Relaxed structures: LaTiNi2Ge2

In LaTiNi2Ge2, every Ti atom was replaced by Zr, Hf or Ta. Each began in the structure of LaTiNi2Ge2, and the atoms and the lattice relaxed within its symmetry.

LaTiNi2Ge2 (P-3m1), relaxed in LDA (VASP):
{"group": "P-3m1", "cell": {"a": 4.059, "c": 6.955}, "sites": [["Ge", "2d", "1/3", "2/3", 0.7062], ["La", "1a", 0, 0, 0], ["Ni", "2d", "1/3", "2/3", 0.3443], ["Ti", "1b", 0, 0, 0.5]]}

LaTiNi2Ge2 (P-3m1), relaxed in MS0 (VASP):
{"group": "P-3m1", "cell": {"a": 4.085, "c": 7.075}, "sites": [["Ge", "2d", "1/3", "2/3", 0.7044], ["La", "1a", 0, 0, 0], ["Ni", "2d", "1/3", "2/3", 0.344], ["Ti", "1b", 0, 0, 0.5]]}

LaTiNi2Ge2 (P-3m1), relaxed in LAK (VASP):
{"group": "P-3m1", "cell": {"a": 4.167, "c": 7.189}, "sites": [["Ge", "2d", "1/3", "2/3", 0.7058], ["La", "1a", 0, 0, 0], ["Ni", "2d", "1/3", "2/3", 0.3496], ["Ti", "1b", 0, 0, 0.5]]}

LaTiNi2Ge2 (P-3m1), relaxed in HSE06 (our DFT code):
{"group": "P-3m1", "cell": {"a": 4.108, "c": 7.078}, "sites": [["Ge", "2d", "1/3", "2/3", 0.7023], ["La", "1a", 0, 0, 0], ["Ni", "2d", "1/3", "2/3", 0.3436], ["Ti", "1b", 0, 0, 0.5]]}

LaTiNi2Ge2 (P-3m1), relaxed in HSEsol+SOC (our DFT code):
{"group": "P-3m1", "cell": {"a": 4.072, "c": 7.014}, "sites": [["Ge", "2d", "1/3", "2/3", 0.7021], ["La", "1a", 0, 0, 0], ["Ni", "2d", "1/3", "2/3", 0.3438], ["Ti", "1b", 0, 0, 0.5]]}

LaZrNi2Ge2 (P-3m1), relaxed in LDA (VASP):
{"group": "P-3m1", "cell": {"a": 4.138, "c": 7.096}, "sites": [["Ge", "2d", "1/3", "2/3", 0.7124], ["La", "1a", 0, 0, 0], ["Ni", "2d", "1/3", "2/3", 0.3238], ["Zr", "1b", 0, 0, 0.5]]}

LaZrNi2Ge2 (P-3m1), relaxed in LAK (VASP):
{"group": "P-3m1", "cell": {"a": 4.25, "c": 7.334}, "sites": [["Ge", "2d", "1/3", "2/3", 0.7101], ["La", "1a", 0, 0, 0], ["Ni", "2d", "1/3", "2/3", 0.3228], ["Zr", "1b", 0, 0, 0.5]]}

LaZrNi2Ge2 (P-3m1), relaxed in HSE06 (our DFT code):
{"group": "P-3m1", "cell": {"a": 4.195, "c": 7.207}, "sites": [["Ge", "2d", "1/3", "2/3", 0.7087], ["La", "1a", 0, 0, 0], ["Ni", "2d", "1/3", "2/3", 0.324], ["Zr", "1b", 0, 0, 0.5]]}

LaZrNi2Ge2 (P-3m1), relaxed in HSEsol+SOC (our DFT code):
{"group": "P-3m1", "cell": {"a": 4.158, "c": 7.139}, "sites": [["Ge", "2d", "1/3", "2/3", 0.7086], ["La", "1a", 0, 0, 0], ["Ni", "2d", "1/3", "2/3", 0.3236], ["Zr", "1b", 0, 0, 0.5]]}

LaHfNi2Ge2 (P-3m1), relaxed in PBEsol (our DFT code):
{"group": "P-3m1", "cell": {"a": 4.154, "c": 7.12}, "sites": [["Ge", "2d", "1/3", "2/3", 0.7132], ["Hf", "1b", 0, 0, 0.5], ["La", "1a", 0, 0, 0], ["Ni", "2d", "1/3", "2/3", 0.3305]]}

LaHfNi2Ge2 (P-3m1), relaxed in LDA (VASP):
{"group": "P-3m1", "cell": {"a": 4.122, "c": 7.076}, "sites": [["Ge", "2d", "1/3", "2/3", 0.7135], ["Hf", "1b", 0, 0, 0.5], ["La", "1a", 0, 0, 0], ["Ni", "2d", "1/3", "2/3", 0.3316]]}

LaHfNi2Ge2 (P-3m1), relaxed in LAK (VASP):
{"group": "P-3m1", "cell": {"a": 4.231, "c": 7.304}, "sites": [["Ge", "2d", "1/3", "2/3", 0.7108], ["Hf", "1b", 0, 0, 0.5], ["La", "1a", 0, 0, 0], ["Ni", "2d", "1/3", "2/3", 0.3318]]}

LaHfNi2Ge2 (P-3m1), relaxed in HSE06 (our DFT code):
{"group": "P-3m1", "cell": {"a": 4.183, "c": 7.195}, "sites": [["Ge", "2d", "1/3", "2/3", 0.7106], ["Hf", "1b", 0, 0, 0.5], ["La", "1a", 0, 0, 0], ["Ni", "2d", "1/3", "2/3", 0.3296]]}

LaHfNi2Ge2 (P-3m1), relaxed in HSEsol+SOC (our DFT code):
{"group": "P-3m1", "cell": {"a": 4.146, "c": 7.124}, "sites": [["Ge", "2d", "1/3", "2/3", 0.7104], ["Hf", "1b", 0, 0, 0.5], ["La", "1a", 0, 0, 0], ["Ni", "2d", "1/3", "2/3", 0.33]]}

LaTaNi2Ge2 (P-3m1), relaxed in PBEsol (our DFT code):
{"group": "P-3m1", "cell": {"a": 4.113, "c": 7.046}, "sites": [["Ge", "2d", "1/3", "2/3", 0.7128], ["La", "1a", 0, 0, 0], ["Ni", "2d", "1/3", "2/3", 0.3453], ["Ta", "1b", 0, 0, 0.5]]}

LaTaNi2Ge2 (P-3m1), relaxed in LDA (VASP):
{"group": "P-3m1", "cell": {"a": 4.086, "c": 7.012}, "sites": [["Ge", "2d", "1/3", "2/3", 0.7133], ["La", "1a", 0, 0, 0], ["Ni", "2d", "1/3", "2/3", 0.345], ["Ta", "1b", 0, 0, 0.5]]}

LaTaNi2Ge2 (P-3m1), relaxed in MS0 (VASP):
{"group": "P-3m1", "cell": {"a": 4.112, "c": 7.071}, "sites": [["Ge", "2d", "1/3", "2/3", 0.7083], ["La", "1a", 0, 0, 0], ["Ni", "2d", "1/3", "2/3", 0.3459], ["Ta", "1b", 0, 0, 0.5]]}

LaTaNi2Ge2 (P-3m1), relaxed in LAK (VASP):
{"group": "P-3m1", "cell": {"a": 4.191, "c": 7.247}, "sites": [["Ge", "2d", "1/3", "2/3", 0.7119], ["La", "1a", 0, 0, 0], ["Ni", "2d", "1/3", "2/3", 0.3512], ["Ta", "1b", 0, 0, 0.5]]}

LaTaNi2Ge2 (P-3m1), relaxed in HSE06 (our DFT code):
{"group": "P-3m1", "cell": {"a": 4.131, "c": 7.151}, "sites": [["Ge", "2d", "1/3", "2/3", 0.7104], ["La", "1a", 0, 0, 0], ["Ni", "2d", "1/3", "2/3", 0.3502], ["Ta", "1b", 0, 0, 0.5]]}

LaTaNi2Ge2 (P-3m1), relaxed in HSEsol+SOC (our DFT code):
{"group": "P-3m1", "cell": {"a": 4.096, "c": 7.081}, "sites": [["Ge", "2d", "1/3", "2/3", 0.7101], ["La", "1a", 0, 0, 0], ["Ni", "2d", "1/3", "2/3", 0.3491], ["Ta", "1b", 0, 0, 0.5]]}

LaHfNi2Ge2 (P-3m1), held on the lattice of LaTiNi2Ge2, relaxed in r2SCAN (our DFT code):
{"group": "P-3m1", "cell": {"a": 4.108, "c": 7.113}, "sites": [["Ge", "2d", "1/3", "2/3", 0.714], ["Hf", "1b", 0, 0, 0.5], ["La", "1a", 0, 0, 0], ["Ni", "2d", "1/3", "2/3", 0.3281]]}

LaHfNi2Ge2 (P-3m1), held on the lattice of LaTiNi2Ge2, relaxed in PBEsol (our DFT code):
{"group": "P-3m1", "cell": {"a": 4.089, "c": 6.996}, "sites": [["Ge", "2d", "1/3", "2/3", 0.7154], ["Hf", "1b", 0, 0, 0.5], ["La", "1a", 0, 0, 0], ["Ni", "2d", "1/3", "2/3", 0.3259]]}

LaHfNi2Ge2 (P-3m1), held on the lattice of LaTiNi2Ge2, relaxed in LDA (VASP):
{"group": "P-3m1", "cell": {"a": 4.059, "c": 6.955}, "sites": [["Ge", "2d", "1/3", "2/3", 0.7157], ["Hf", "1b", 0, 0, 0.5], ["La", "1a", 0, 0, 0], ["Ni", "2d", "1/3", "2/3", 0.3271]]}

LaHfNi2Ge2 (P-3m1), held on the lattice of LaTiNi2Ge2, relaxed in LAK (VASP):
{"group": "P-3m1", "cell": {"a": 4.17, "c": 7.169}, "sites": [["Ge", "2d", "1/3", "2/3", 0.7131], ["Hf", "1b", 0, 0, 0.5], ["La", "1a", 0, 0, 0], ["Ni", "2d", "1/3", "2/3", 0.3296]]}

LaHfNi2Ge2 (P-3m1), held on the lattice of LaTiNi2Ge2, relaxed in HSE06 (our DFT code):
{"group": "P-3m1", "cell": {"a": 4.108, "c": 7.077}, "sites": [["Ge", "2d", "1/3", "2/3", 0.7131], ["Hf", "1b", 0, 0, 0.5], ["La", "1a", 0, 0, 0], ["Ni", "2d", "1/3", "2/3", 0.325]]}

LaHfNi2Ge2 (P-3m1), held on the lattice of LaTiNi2Ge2, relaxed in HSEsol+SOC (our DFT code):
{"group": "P-3m1", "cell": {"a": 4.072, "c": 7.014}, "sites": [["Ge", "2d", "1/3", "2/3", 0.7128], ["Hf", "1b", 0, 0, 0.5], ["La", "1a", 0, 0, 0], ["Ni", "2d", "1/3", "2/3", 0.3253]]}
